Relaxed crystal structures

Pd6Al (R-3m), relaxed in r2SCAN:
{"group": "R-3m", "cell": {"a": 4.379, "c": 18.719}, "sites": [["Pd", "6c", 0, 0, 0.1382], ["Pd", "6c", 0, 0, 0.2888], ["Pd", "6c", 0, 0, 0.4301], ["Al", "3a", 0, 0, 0]]}

NbPd6Al (P4/mmm), relaxed in r2SCAN:
{"group": "P4/mmm", "cell": {"a": 3.908, "c": 7.795}, "sites": [["Nb", "1a", 0, 0, 0], ["Pd", "1c", 0.5, 0.5, 0], ["Pd", "1d", 0.5, 0.5, 0.5], ["Pd", "4i", 0, 0.5, 0.2495], ["Al", "1b", 0, 0, 0.5]]}

NbPd6Al (P4/mmm), relaxed in r2SCAN:
{"group": "P4/mmm", "cell": {"a": 3.955, "c": 7.654}, "sites": [["Nb", "1a", 0, 0, 0], ["Al", "1d", 0.5, 0.5, 0.5], ["Pd", "1c", 0.5, 0.5, 0], ["Pd", "1b", 0, 0, 0.5], ["Pd", "4i", 0, 0.5, 0.249]]}

Pd4AlSi (Pmc21), relaxed in r2SCAN:
{"group": "Pmc2_1", "cell": {"a": 3.92, "b": 7.565, "c": 5.788}, "sites": [["Pd", "2a", 0, 0.9287, 0.038], ["Pd", "2a", 0, 0.305, 0.1625], ["Al", "2a", 0, 0.3745, 0.7422], ["Pd", "2b", 0.5, 0.5663, 0.9637], ["Pd", "2b", 0.5, 0.1764, 0.86], ["Si", "2b", 0.5, 0.1353, 0.2785]]}
